Relaxed crystal structures

DyTl3 (Pm-3m), relaxed in r2SCAN:
{"group": "Pm-3m", "cell": {"a": 4.717}, "sites": [["Dy", "1a", 0, 0, 0], ["Tl", "3c", 0, 0.5, 0.5]]}

NdPt3 (Pm-3m), relaxed in LDA:
{"group": "Pm-3m", "cell": {"a": 4.107}, "sites": [["Nd", "1a", 0, 0, 0], ["Pt", "3c", 0, 0.5, 0.5]]}
